Relaxed structures from a DFT study of these cases:
- a 2-atom Ir cluster on α-cristobalite SiO2(101) with 4.9 single silanols per nm²
- a single Ir adatom on α-cristobalite SiO2(101) with 4.9 single silanols per nm²
- a 3-atom Ir cluster on α-cristobalite SiO2(101) with 4.9 single silanols per nm²
- a 4-atom Ir cluster on α-cristobalite SiO2(101) with 4.9 single silanols per nm²
- a 5-atom Ir cluster on α-cristobalite SiO2(101) with 4.9 single silanols per nm²
- a 6-atom Ir cluster on α-cristobalite SiO2(101) with 4.9 single silanols per nm²

They can include metastable forms and reference structures, such as a clean host or a free molecule. Learned potentials proposed many of the starting structures, and made any amorphous part.

A slab (H16IrO64Si32, net moment 1 μB), relaxed in r2SCAN+rVV10 with the first 40 atoms held:
113
Lattice="12.8567 0 0 -2.0524 12.6918 0 0 0 26.8" pbc="T T F"
H 7.08 2.814 2
H 3.353 5.987 2
H -0.375 9.16 2
H 8.755 12.333 2
H 1.73 0.184 2.474
H 10.859 3.357 2.474
H 7.132 6.53 2.474
H 3.405 9.703 2.474
O 5.86 1.102 3.332
O 2.133 4.275 3.332
O 11.262 7.448 3.332
O 7.535 10.621 3.332
Si 6.589 2.542 3.355
Si 2.862 5.715 3.355
Si -0.866 8.888 3.355
Si 8.264 12.061 3.355
Si 2.254 0.294 3.843
O 9.267 0.518 3.774
Si 11.383 3.467 3.843
O 5.539 3.691 3.774
Si 7.656 6.64 3.843
O 1.812 6.864 3.774
Si 3.929 9.813 3.843
O 10.941 10.037 3.774
O 0 2.816 3.898
O 9.129 5.989 3.898
O 5.402 9.162 3.898
O 1.675 12.335 3.898
Si 5.232 0.017 4.345
O 2.383 1.84 4.29
Si 1.505 3.19 4.345
O 11.512 5.013 4.29
Si 10.634 6.363 4.345
O 7.785 8.186 4.29
Si 6.907 9.536 4.345
O 4.058 11.359 4.29
O 7.806 2.578 4.414
O 4.078 5.75 4.414
O 0.351 8.923 4.414
O 9.48 12.096 4.414
Si 5.369 4.879 4.839
Si 10.784 11.242 4.847
Si 9.107 1.724 4.852
O 10.407 2.68 4.86
O 6.673 5.839 4.866
Si 1.652 8.065 4.858
O 2.956 9.019 4.864
O -0.773 12.198 4.859
O 5.269 0.67 5.82
O 1.546 3.873 5.803
O 10.611 6.998 5.832
O 6.905 10.128 5.85
O 5.123 4.164 6.264
O 10.615 10.682 6.345
O 8.948 1.176 6.364
O 1.489 7.512 6.373
O 0.016 2.305 7.216
Si 0.858 3.683 7.242
Si 4.603 0.449 7.265
Si 9.987 6.902 7.32
Si 6.303 10.038 7.34
O 1.783 11.718 7.25
O 9.15 5.515 7.42
O 5.41 8.688 7.504
O 3.573 1.649 7.593
O -0.115 4.924 7.561
O 9.072 8.188 7.632
O 5.335 11.308 7.597
Si 5.647 4.451 7.763
O 5.747 6.072 7.825
Si 9.437 1.478 7.882
O 7.123 3.813 7.932
Si 1.943 7.736 7.914
Si -1.747 10.999 7.855
O -0.298 10.341 8.122
O -1.584 12.585 8.119
O 10.89 0.845 8.17
O 9.55 3.059 8.195
O 3.408 7.11 8.201
Si 12.446 1.225 8.349
Si 4.978 7.387 8.327
O 2.075 9.304 8.278
O 5.753 0.482 8.406
O 2.018 3.655 8.371
Si 8.581 4.349 8.372
O 11.191 6.891 8.396
Si 1.247 10.686 8.383
O 7.46 10.054 8.454
Si 3.331 2.783 8.726
O 4.611 3.776 8.8
Si -0.38 5.992 8.753
Si 8.844 9.269 8.84
Si 5.083 12.412 8.754
O 8.363 0.761 8.864
O 0.901 6.976 8.882
O 10.033 10.365 8.854
O -0.142 1.863 9.823
O 1.458 11.368 9.849
O 5.46 7.484 9.931
O 8.65 4.713 10.009
H 0.771 1.822 10.141
O 2.974 2.078 10.15
O -0.749 5.222 10.135
Ir 7.1 6.106 10.068
O 4.847 11.675 10.191
H 3.395 1.236 10.35
H -0.37 4.349 10.286
H 8.273 7.747 10.337
H 5.715 8.347 10.279
O 8.772 8.648 10.311
H 2.321 11.248 10.259
H 9.499 5.034 10.352
H 5.538 11.768 10.849

A slab (H16IrO64Si32, net moment 1 μB), relaxed in r2SCAN+rVV10 with the first 40 atoms held:
113
Lattice="12.8567 0 0 -2.0524 12.6918 0 0 0 26.8" pbc="T T F"
H 7.08 2.814 2
H 3.353 5.987 2
H -0.375 9.16 2
H 8.755 12.333 2
H 1.73 0.184 2.474
H 10.859 3.357 2.474
H 7.132 6.53 2.474
H 3.405 9.703 2.474
O 5.86 1.102 3.332
O 2.133 4.275 3.332
O 11.262 7.448 3.332
O 7.535 10.621 3.332
Si 6.589 2.542 3.355
Si 2.862 5.715 3.355
Si -0.866 8.888 3.355
Si 8.264 12.061 3.355
Si 2.254 0.294 3.843
O 9.267 0.518 3.774
Si 11.383 3.467 3.843
O 5.539 3.691 3.774
Si 7.656 6.64 3.843
O 1.812 6.864 3.774
Si 3.929 9.813 3.843
O 10.941 10.037 3.774
O 0 2.816 3.898
O 9.129 5.989 3.898
O 5.402 9.162 3.898
O 1.675 12.335 3.898
Si 5.232 0.017 4.345
O 2.383 1.84 4.29
Si 1.505 3.19 4.345
O 11.512 5.013 4.29
Si 10.634 6.363 4.345
O 7.785 8.186 4.29
Si 6.907 9.536 4.345
O 4.058 11.359 4.29
O 7.806 2.578 4.414
O 4.078 5.75 4.414
O 0.351 8.923 4.414
O 9.48 12.096 4.414
Si 9.105 1.719 4.849
Si 5.375 4.891 4.848
Si 1.65 8.065 4.848
O 10.406 2.678 4.865
O 6.681 5.845 4.866
O 2.953 9.02 4.866
Si 10.781 11.238 4.852
O -0.774 12.194 4.865
O 5.317 0.655 5.832
O 1.566 3.829 5.824
O 10.62 7.007 5.841
O 6.885 10.182 5.801
O 8.937 1.135 6.347
O 5.182 4.279 6.33
O 1.433 7.488 6.337
O 10.625 10.659 6.359
O 0.226 2.099 7.246
O 1.972 11.585 7.236
Si 4.748 0.334 7.302
Si 0.984 3.526 7.293
Si 6.402 9.934 7.318
O 9.36 5.324 7.371
Si 10.147 6.734 7.362
O 5.769 8.465 7.447
O 5.339 11.118 7.628
O 3.671 1.469 7.706
O -0.044 4.691 7.706
Si 9.522 1.31 7.845
Si 5.78 4.447 7.824
O 3.59 6.98 7.769
Si 2.109 7.609 7.805
Si -1.597 10.845 7.84
O 7.254 3.782 7.922
O 9.127 7.878 7.908
O -0.129 10.2 7.95
O 10.989 0.655 7.983
O 7.805 10.16 8.118
O 5.929 5.987 8.248
Si 12.511 1.048 8.339
O 9.657 2.865 8.259
O 2.24 9.156 8.261
Si 1.408 10.526 8.326
O -1.49 12.402 8.253
O 5.906 0.36 8.438
O 2.188 3.511 8.374
Si 8.754 4.202 8.353
O 11.408 6.756 8.363
Si 5.047 7.347 8.395
Si 3.506 2.669 8.772
O 4.794 3.639 8.831
Si -0.16 5.878 8.807
O 1.159 6.802 8.83
Si 8.947 9.225 8.766
Si 5.212 12.236 8.783
O 8.497 0.571 8.854
O 10.307 10.058 8.89
O 12.561 1.692 9.829
O 1.639 11.119 9.827
O 8.841 4.839 9.852
O 4.931 7.795 9.923
H 1.295 11.995 10.034
H 0.571 1.87 10.207
O 3.263 1.947 10.22
H 5.478 8.649 10.178
O -0.318 5.282 10.303
O 8.361 8.93 10.304
O 5.033 11.584 10.312
H 11.859 4.617 10.438
Ir 6.67 10.263 10.388
H 8.105 8.028 10.532
H 4.195 11.127 10.482
H 8.52 4.308 10.584
H 3.509 2.435 11.009

A slab (H16IrO64Si32, net moment 1 μB), relaxed in r2SCAN+rVV10 with the first 40 atoms held:
113
Lattice="12.8567 0 0 -2.0524 12.6918 0 0 0 26.8" pbc="T T F"
H 7.08 2.814 2
H 3.353 5.987 2
H -0.375 9.16 2
H 8.755 12.333 2
H 1.73 0.184 2.474
H 10.859 3.357 2.474
H 7.132 6.53 2.474
H 3.405 9.703 2.474
O 5.86 1.102 3.332
O 2.133 4.275 3.332
O 11.262 7.448 3.332
O 7.535 10.621 3.332
Si 6.589 2.542 3.355
Si 2.862 5.715 3.355
Si -0.866 8.888 3.355
Si 8.264 12.061 3.355
Si 2.254 0.294 3.843
O 9.267 0.518 3.774
Si 11.383 3.467 3.843
O 5.539 3.691 3.774
Si 7.656 6.64 3.843
O 1.812 6.864 3.774
Si 3.929 9.813 3.843
O 10.941 10.037 3.774
O 0 2.816 3.898
O 9.129 5.989 3.898
O 5.402 9.162 3.898
O 1.675 12.335 3.898
Si 5.232 0.017 4.345
O 2.383 1.84 4.29
Si 1.505 3.19 4.345
O 11.512 5.013 4.29
Si 10.634 6.363 4.345
O 7.785 8.186 4.29
Si 6.907 9.536 4.345
O 4.058 11.359 4.29
O 7.806 2.578 4.414
O 4.078 5.75 4.414
O 0.351 8.923 4.414
O 9.48 12.096 4.414
Si 1.635 8.07 4.836
Si 9.108 1.719 4.855
O 10.411 2.673 4.864
Si 5.379 4.896 4.865
O 6.685 5.845 4.86
O 2.953 9.007 4.874
Si 10.785 11.233 4.858
O -0.773 12.195 4.864
O 5.233 0.603 5.85
O 1.552 3.823 5.824
O 10.688 7.007 5.819
O 6.939 10.174 5.828
O 1.234 7.557 6.317
O 8.934 1.147 6.357
O 5.215 4.371 6.386
O 10.67 10.627 6.358
O 0.273 1.958 7.17
O 9.373 5.222 7.214
O 5.676 8.365 7.207
Si 4.696 0.276 7.332
Si 0.938 3.429 7.257
Si 10.1 6.666 7.275
Si 6.361 9.831 7.299
O 3.434 6.853 7.424
O 2.008 11.462 7.358
O -0.177 4.525 7.658
Si 1.97 7.439 7.735
O 9.041 7.803 7.69
O 5.334 11.006 7.733
O 3.604 1.389 7.757
Si 9.477 1.303 7.878
Si 5.681 4.546 7.935
Si -1.665 10.74 7.891
O 10.971 0.715 8.035
O 7.194 4.023 8.13
O -0.164 10.13 8.096
Si 4.764 7.438 8.227
Si 12.524 1 8.339
O 9.524 2.851 8.33
O 11.313 6.681 8.35
O -1.587 12.288 8.34
O 5.907 0.38 8.39
O 2.116 3.479 8.36
Si 8.76 4.271 8.382
O 2.177 8.961 8.421
O 7.577 9.877 8.369
Si 1.375 10.44 8.444
O 5.636 6.074 8.471
Si -0.311 5.717 8.744
O 8.503 0.456 8.842
Si 3.421 2.632 8.79
O 4.719 3.583 8.818
O 1.062 6.587 8.757
Si 8.849 8.975 8.789
O 10.175 9.908 8.83
Si 5.149 12.195 8.823
O -0.143 1.752 9.774
O 9.001 5.002 9.822
Ir 3.882 8.779 9.764
O 1.574 11.019 9.945
H 0.729 1.666 10.181
H 9.898 4.939 10.179
O -0.688 5.088 10.196
O 8.508 8.326 10.239
H 2.455 11.341 10.185
O 3.034 2.079 10.273
H 8.708 7.389 10.347
O 4.773 11.676 10.313
H -0.366 4.197 10.374
H 5.216 10.882 10.668
H 3.683 1.575 10.768
H 6.159 8.584 10.779
O 5.322 9.038 10.953

A slab (H16IrO64Si32, net moment 1 μB), relaxed in PBEsol with the first 40 atoms held:
113
Lattice="12.8567 0 0 -2.0524 12.6918 0 0 0 26.8" pbc="T T F"
H 7.08 2.814 2
H 3.353 5.987 2
H -0.375 9.16 2
H 8.755 12.333 2
H 1.73 0.184 2.474
H 10.859 3.357 2.474
H 7.132 6.53 2.474
H 3.405 9.703 2.474
O 5.86 1.102 3.332
O 2.133 4.275 3.332
O 11.262 7.448 3.332
O 7.535 10.621 3.332
Si 6.589 2.542 3.355
Si 2.862 5.715 3.355
Si -0.866 8.888 3.355
Si 8.264 12.061 3.355
Si 2.254 0.294 3.843
O 9.267 0.518 3.774
Si 11.383 3.467 3.843
O 5.539 3.691 3.774
Si 7.656 6.64 3.843
O 1.812 6.864 3.774
Si 3.929 9.813 3.843
O 10.941 10.037 3.774
O 0 2.816 3.898
O 9.129 5.989 3.898
O 5.402 9.162 3.898
O 1.675 12.335 3.898
Si 5.232 0.017 4.345
O 2.383 1.84 4.29
Si 1.505 3.19 4.345
O 11.512 5.013 4.29
Si 10.634 6.363 4.345
O 7.785 8.186 4.29
Si 6.907 9.536 4.345
O 4.058 11.359 4.29
O 7.806 2.578 4.414
O 4.078 5.75 4.414
O 0.351 8.923 4.414
O 9.48 12.096 4.414
Si 5.366 4.867 4.85
Si 9.107 1.725 4.874
O 10.416 2.676 4.874
O 6.673 5.836 4.881
Si 1.662 8.062 4.885
O 2.963 9.027 4.88
Si 10.786 11.243 4.864
O -0.764 12.197 4.878
O 5.272 0.684 5.818
O 1.548 3.88 5.808
O 10.596 7.021 5.835
O 6.877 10.14 5.854
O 5.082 4.055 6.228
O 8.936 1.215 6.408
O 1.587 7.531 6.438
O 10.613 10.721 6.391
O -0.028 2.33 7.214
Si 0.838 3.699 7.243
O 1.782 11.708 7.232
Si 4.577 0.46 7.252
Si 9.974 6.912 7.334
O 9.163 5.517 7.44
Si 6.29 10.071 7.355
O -0.129 4.96 7.543
O 3.509 1.641 7.56
O 5.475 8.675 7.588
O 5.263 11.299 7.617
Si 5.597 4.391 7.726
O 5.604 6.016 7.672
O 9.035 8.195 7.679
O 7.085 3.805 7.927
Si -1.773 11.056 7.916
Si 9.361 1.559 7.951
Si 1.978 7.769 8.014
O -0.315 10.427 8.223
O -1.658 12.643 8.219
O 10.828 0.939 8.274
O 9.424 3.121 8.326
O 5.712 0.529 8.412
Si 12.389 1.31 8.41
O 1.99 3.674 8.391
O 11.204 6.964 8.4
Si 5.054 7.337 8.361
O 2.034 9.343 8.382
O 7.482 10.18 8.433
Si 1.244 10.752 8.438
Si 8.481 4.479 8.518
O 3.452 7.225 8.474
Si 3.286 2.755 8.727
O 4.578 3.744 8.82
Si -0.395 6.011 8.754
Si 5.026 12.421 8.773
O 8.313 0.756 8.916
O 0.916 6.959 8.939
Si 8.806 9.315 8.853
O 10.04 10.36 8.926
O -0.144 2.021 9.854
O 5.902 7.268 9.854
O 1.507 11.515 9.871
H 0.801 1.977 10.125
O 2.908 2 10.132
O -0.836 5.202 10.114
Ir 7.475 5.937 10.143
H 3.196 1.066 10.204
H -0.542 4.269 10.179
O 9.06 4.777 10.19
H 6.188 8.123 10.246
H 2.429 11.47 10.196
O 4.728 11.669 10.205
H 8.444 7.681 10.349
O 8.555 8.712 10.333
H 9.971 5.134 10.365
H 5.3 11.909 10.949

A slab (H16IrO64Si32, net moment 1 μB), relaxed in rev-vdW-DF2 with the first 40 atoms held:
113
Lattice="12.8567 0 0 -2.0524 12.6918 0 0 0 26.8" pbc="T T F"
H 7.08 2.814 2
H 3.353 5.987 2
H -0.375 9.16 2
H 8.755 12.333 2
H 1.73 0.184 2.474
H 10.859 3.357 2.474
H 7.132 6.53 2.474
H 3.405 9.703 2.474
O 5.86 1.102 3.332
O 2.133 4.275 3.332
O 11.262 7.448 3.332
O 7.535 10.621 3.332
Si 6.589 2.542 3.355
Si 2.862 5.715 3.355
Si -0.866 8.888 3.355
Si 8.264 12.061 3.355
Si 2.254 0.294 3.843
O 9.267 0.518 3.774
Si 11.383 3.467 3.843
O 5.539 3.691 3.774
Si 7.656 6.64 3.843
O 1.812 6.864 3.774
Si 3.929 9.813 3.843
O 10.941 10.037 3.774
O 0 2.816 3.898
O 9.129 5.989 3.898
O 5.402 9.162 3.898
O 1.675 12.335 3.898
Si 5.232 0.017 4.345
O 2.383 1.84 4.29
Si 1.505 3.19 4.345
O 11.512 5.013 4.29
Si 10.634 6.363 4.345
O 7.785 8.186 4.29
Si 6.907 9.536 4.345
O 4.058 11.359 4.29
O 7.806 2.578 4.414
O 4.078 5.75 4.414
O 0.351 8.923 4.414
O 9.48 12.096 4.414
Si 9.106 1.722 4.879
O 10.418 2.677 4.885
Si 5.365 4.866 4.854
O 6.676 5.834 4.888
Si 1.66 8.06 4.887
O 2.965 9.026 4.891
Si 10.784 11.24 4.868
O -0.763 12.197 4.887
O 5.271 0.693 5.821
O 1.546 3.888 5.811
O 10.597 7.03 5.836
O 6.884 10.142 5.858
O 5.081 4.05 6.233
O 8.926 1.191 6.407
O 1.564 7.503 6.429
O 10.601 10.692 6.385
O -0.005 2.324 7.234
O 1.784 11.718 7.245
Si 4.583 0.473 7.263
Si 0.845 3.708 7.253
Si 9.973 6.918 7.336
O 9.175 5.51 7.449
Si 6.296 10.071 7.363
O 3.517 1.658 7.584
O -0.138 4.96 7.564
O 5.479 8.671 7.598
O 5.262 11.3 7.621
Si 5.634 4.384 7.722
O 5.684 6.014 7.659
O 9.016 8.189 7.685
Si 9.388 1.529 7.945
O 7.118 3.768 7.907
Si -1.747 11.022 7.902
Si 1.992 7.746 7.995
O 10.855 0.878 8.227
O -0.291 10.358 8.171
O -1.601 12.614 8.188
O 9.478 3.096 8.31
Si 5.065 7.312 8.342
O 2.096 9.327 8.344
O 5.722 0.535 8.426
Si 12.414 1.265 8.399
O 2.002 3.698 8.403
O 11.203 6.98 8.407
O 3.462 7.155 8.412
O 7.487 10.183 8.448
Si 1.261 10.716 8.422
Si 8.513 4.443 8.514
Si 3.304 2.785 8.746
O 4.605 3.77 8.829
Si -0.395 6.027 8.769
Si 5.035 12.419 8.787
O 8.334 0.748 8.927
O 0.923 6.971 8.947
Si 8.816 9.316 8.867
O 10.061 10.354 8.929
O -0.162 1.939 9.872
O 5.842 7.219 9.873
O 1.482 11.441 9.883
O -0.832 5.236 10.146
H 0.766 1.896 10.181
O 2.94 2.052 10.17
O 9.064 4.729 10.198
Ir 7.46 5.893 10.174
O 4.757 11.654 10.221
H 3.274 1.143 10.291
H -0.503 4.323 10.258
H 2.38 11.362 10.258
H 9.964 5.092 10.397
H 8.445 7.703 10.39
H 5.985 8.049 10.371
O 8.609 8.712 10.355
H 5.339 11.888 10.959

A slab (H16Ir2O64Si32, net moment 4 μB), relaxed in r2SCAN+rVV10 with the first 40 atoms held:
114
Lattice="12.8567 0 0 -2.0524 12.6918 0 0 0 26.8" pbc="T T F"
H 7.08 2.814 2
H 3.353 5.987 2
H -0.375 9.16 2
H 8.755 12.333 2
H 1.73 0.184 2.474
H 10.859 3.357 2.474
H 7.132 6.53 2.474
H 3.405 9.703 2.474
O 5.86 1.102 3.332
O 2.133 4.275 3.332
O 11.262 7.448 3.332
O 7.535 10.621 3.332
Si 6.589 2.542 3.355
Si 2.862 5.715 3.355
Si -0.866 8.888 3.355
Si 8.264 12.061 3.355
Si 2.254 0.294 3.843
O 9.267 0.518 3.774
Si 11.383 3.467 3.843
O 5.539 3.691 3.774
Si 7.656 6.64 3.843
O 1.812 6.864 3.774
Si 3.929 9.813 3.843
O 10.941 10.037 3.774
O 0 2.816 3.898
O 9.129 5.989 3.898
O 5.402 9.162 3.898
O 1.675 12.335 3.898
Si 5.232 0.017 4.345
O 2.383 1.84 4.29
Si 1.505 3.19 4.345
O 11.512 5.013 4.29
Si 10.634 6.363 4.345
O 7.785 8.186 4.29
Si 6.907 9.536 4.345
O 4.058 11.359 4.29
O 7.806 2.578 4.414
O 4.078 5.75 4.414
O 0.351 8.923 4.414
O 9.48 12.096 4.414
Si 9.104 1.722 4.841
Si 1.652 8.066 4.849
Si 10.78 11.235 4.849
O 10.412 2.671 4.866
Si 5.378 4.89 4.853
O 6.68 5.847 4.864
O 2.953 9.022 4.864
O -0.78 12.198 4.865
O 5.266 0.659 5.826
O 1.504 3.805 5.839
O 10.666 7.012 5.823
O 6.908 10.183 5.824
O 8.892 1.146 6.329
O 5.191 4.298 6.344
O 1.472 7.478 6.342
O 10.603 10.628 6.336
O 9.245 5.346 7.243
O 1.754 11.71 7.245
Si 4.617 0.418 7.281
Si 0.915 3.631 7.326
Si 10.018 6.766 7.276
O 5.535 8.531 7.317
Si 6.294 9.961 7.301
O 0.138 2.211 7.429
O 3.613 1.64 7.622
O 8.996 7.959 7.637
O -0.097 4.839 7.662
O 5.286 11.165 7.671
Si 9.419 1.36 7.838
Si 5.73 4.506 7.86
Si 2.014 7.706 7.852
Si -1.728 10.814 7.856
O 10.886 0.682 7.985
O 7.202 3.873 8.048
O 3.466 7.045 8.064
O -0.253 10.207 8.07
O 9.615 2.919 8.211
O 5.861 6.073 8.212
O 2.164 9.276 8.193
O -1.605 12.397 8.189
Si 12.411 1.026 8.339
Si 8.735 4.27 8.345
O 5.765 0.407 8.416
O 2.119 3.677 8.4
O 11.186 6.784 8.397
Si 5.002 7.433 8.387
O 7.502 9.998 8.375
Si 1.282 10.619 8.35
O 8.378 0.639 8.821
Si 3.411 2.772 8.764
O 4.709 3.731 8.85
Si -0.319 5.993 8.782
O 0.955 6.983 8.843
Si 8.787 9.108 8.767
O 10.102 10.048 8.834
Si 5.072 12.306 8.812
O 8.905 4.917 9.829
O 1.462 11.245 9.84
O 12.421 1.483 9.945
O 5.116 7.999 9.898
O 3.024 2.085 10.188
O -0.602 5.346 10.247
H 5.998 8.202 10.231
O 8.422 8.423 10.2
H 9.727 4.727 10.293
H 2.32 11.117 10.262
O 4.837 11.695 10.286
H 0.436 1.603 10.351
H 8.832 7.577 10.406
H 3.52 1.307 10.46
H 0.146 5.21 10.833
H 5.655 11.593 10.835
Ir 11.02 0.106 11.057
Ir 7.701 11.207 11.962

A slab (H16Ir2O64Si32, net moment 4 μB), relaxed in r2SCAN+rVV10 with the first 40 atoms held:
114
Lattice="12.8567 0 0 -2.0524 12.6918 0 0 0 26.8" pbc="T T F"
H 7.08 2.814 2
H 3.353 5.987 2
H -0.375 9.16 2
H 8.755 12.333 2
H 1.73 0.184 2.474
H 10.859 3.357 2.474
H 7.132 6.53 2.474
H 3.405 9.703 2.474
O 5.86 1.102 3.332
O 2.133 4.275 3.332
O 11.262 7.448 3.332
O 7.535 10.621 3.332
Si 6.589 2.542 3.355
Si 2.862 5.715 3.355
Si -0.866 8.888 3.355
Si 8.264 12.061 3.355
Si 2.254 0.294 3.843
O 9.267 0.518 3.774
Si 11.383 3.467 3.843
O 5.539 3.691 3.774
Si 7.656 6.64 3.843
O 1.812 6.864 3.774
Si 3.929 9.813 3.843
O 10.941 10.037 3.774
O 0 2.816 3.898
O 9.129 5.989 3.898
O 5.402 9.162 3.898
O 1.675 12.335 3.898
Si 5.232 0.017 4.345
O 2.383 1.84 4.29
Si 1.505 3.19 4.345
O 11.512 5.013 4.29
Si 10.634 6.363 4.345
O 7.785 8.186 4.29
Si 6.907 9.536 4.345
O 4.058 11.359 4.29
O 7.806 2.578 4.414
O 4.078 5.75 4.414
O 0.351 8.923 4.414
O 9.48 12.096 4.414
Si 9.098 1.716 4.848
O 10.408 2.666 4.869
Si 5.381 4.893 4.85
O 6.681 5.85 4.866
Si 1.651 8.066 4.858
O 2.954 9.021 4.865
Si 10.779 11.238 4.857
O -0.774 12.194 4.865
O 5.285 0.669 5.817
O 10.664 7.014 5.819
O 6.939 10.182 5.822
O 1.499 3.788 5.851
O 8.823 1.127 6.323
O 5.208 4.314 6.352
O 1.474 7.513 6.369
O 10.595 10.675 6.361
O 9.304 5.296 7.249
O 5.522 8.488 7.231
O 1.791 11.66 7.199
Si 4.632 0.38 7.252
Si 0.889 3.57 7.331
Si 10.031 6.742 7.274
Si 6.289 9.914 7.269
O 0.122 2.156 7.408
O 3.597 1.577 7.598
O 8.977 7.916 7.627
O 5.253 11.099 7.626
O -0.091 4.792 7.707
Si 9.398 1.286 7.826
O 10.857 0.611 7.886
Si 5.747 4.52 7.868
Si 1.976 7.713 7.9
Si 11.081 10.866 7.897
O 7.216 3.907 8.087
O 3.449 7.093 8.116
O -0.289 10.266 8.104
O 9.573 2.843 8.218
O 5.832 6.078 8.264
O 2.094 9.277 8.301
O -1.671 12.417 8.331
O 5.778 0.411 8.389
Si 12.318 1.059 8.417
O 2.119 3.599 8.404
Si 8.773 4.236 8.363
O 11.207 6.804 8.378
Si 4.997 7.456 8.372
O 7.455 9.933 8.39
Si 1.25 10.651 8.356
Si 3.446 2.741 8.696
O 8.379 0.524 8.831
O 4.717 3.708 8.827
Si -0.342 5.955 8.814
Si 8.768 9.062 8.756
O 10.057 10.035 8.835
Si 5.043 12.237 8.762
O 0.945 6.935 8.87
O 8.989 4.877 9.84
O 5.216 8.135 9.836
O 1.454 11.417 9.791
O 12.138 1.622 9.909
H 3.263 0.993 10.146
O 3.232 1.966 10.161
H 9.883 4.814 10.204
H 6.114 8.076 10.192
O 8.4 8.379 10.188
H 2.33 11.318 10.188
O 4.674 11.548 10.189
O -0.754 5.348 10.255
H 8.886 7.59 10.448
H 5.104 10.717 10.412
H 0.026 1.968 10.458
H -0.158 4.793 10.793
Ir 1.812 2.824 11.571
Ir 0.34 3.667 13.006

A slab (H16Ir2O64Si32, net moment 4 μB), relaxed in r2SCAN+rVV10 with the first 40 atoms held:
114
Lattice="12.8567 0 0 -2.0524 12.6918 0 0 0 26.8" pbc="T T F"
H 7.08 2.814 2
H 3.353 5.987 2
H -0.375 9.16 2
H 8.755 12.333 2
H 1.73 0.184 2.474
H 10.859 3.357 2.474
H 7.132 6.53 2.474
H 3.405 9.703 2.474
O 5.86 1.102 3.332
O 2.133 4.275 3.332
O 11.262 7.448 3.332
O 7.535 10.621 3.332
Si 6.589 2.542 3.355
Si 2.862 5.715 3.355
Si -0.866 8.888 3.355
Si 8.264 12.061 3.355
Si 2.254 0.294 3.843
O 9.267 0.518 3.774
Si 11.383 3.467 3.843
O 5.539 3.691 3.774
Si 7.656 6.64 3.843
O 1.812 6.864 3.774
Si 3.929 9.813 3.843
O 10.941 10.037 3.774
O 0 2.816 3.898
O 9.129 5.989 3.898
O 5.402 9.162 3.898
O 1.675 12.335 3.898
Si 5.232 0.017 4.345
O 2.383 1.84 4.29
Si 1.505 3.19 4.345
O 11.512 5.013 4.29
Si 10.634 6.363 4.345
O 7.785 8.186 4.29
Si 6.907 9.536 4.345
O 4.058 11.359 4.29
O 7.806 2.578 4.414
O 4.078 5.75 4.414
O 0.351 8.923 4.414
O 9.48 12.096 4.414
Si 5.372 4.891 4.849
Si 1.654 8.068 4.843
Si 9.105 1.718 4.857
O 10.408 2.674 4.863
O 6.679 5.842 4.864
O 2.953 9.025 4.863
Si 10.779 11.237 4.856
O -0.775 12.193 4.863
O 5.256 0.664 5.821
O 1.511 3.829 5.828
O 10.691 6.981 5.837
O 6.926 10.175 5.826
O 5.111 4.318 6.334
O 1.484 7.486 6.34
O 8.922 1.146 6.357
O 10.593 10.659 6.356
O 9.17 5.329 7.188
O 1.722 11.713 7.226
Si 4.581 0.424 7.26
O 0.088 2.158 7.267
Si 0.867 3.575 7.279
Si 9.988 6.717 7.263
O 5.497 8.509 7.258
Si 6.279 9.928 7.279
O 3.572 1.635 7.603
O -0.154 4.781 7.639
O 9.001 7.949 7.587
O 5.264 11.132 7.633
Si 5.645 4.504 7.849
Si 9.383 1.378 7.897
Si 1.982 7.737 7.856
Si 11.065 10.856 7.895
O 7.105 3.85 7.975
O 10.856 0.769 8.148
O 3.431 7.101 8.142
O -0.311 10.258 8.134
O 5.8 6.066 8.231
O 2.094 9.302 8.214
O 9.482 2.944 8.257
Si 8.614 4.304 8.33
O -1.69 12.421 8.276
O 5.737 0.421 8.39
Si 12.405 1.116 8.395
O 2.033 3.623 8.396
O 11.125 6.683 8.432
Si 4.988 7.451 8.382
O 7.451 9.934 8.395
Si 1.232 10.66 8.362
Si -0.332 5.952 8.727
O 8.333 0.585 8.84
Si 3.347 2.751 8.756
O 4.619 3.742 8.844
O 0.899 6.985 8.803
Si 8.761 9.051 8.751
O 10.032 10.049 8.845
Si 5.018 12.275 8.757
O 8.713 5.068 9.754
O 1.466 11.32 9.831
O -0.218 1.786 9.861
O 5.217 8.093 9.858
O 8.417 8.288 10.145
H 0.684 1.799 10.209
O 2.982 2.041 10.173
H 8.682 7.36 10.217
H 6.123 8.057 10.195
H 2.373 11.283 10.165
O 4.653 11.59 10.19
O -0.37 5.288 10.253
H 3.402 1.201 10.385
H 9.388 4.651 10.376
H 5.141 10.805 10.454
H 0.369 5.527 10.824
Ir 11.201 3.725 11.16
Ir 9.713 2.341 12.103
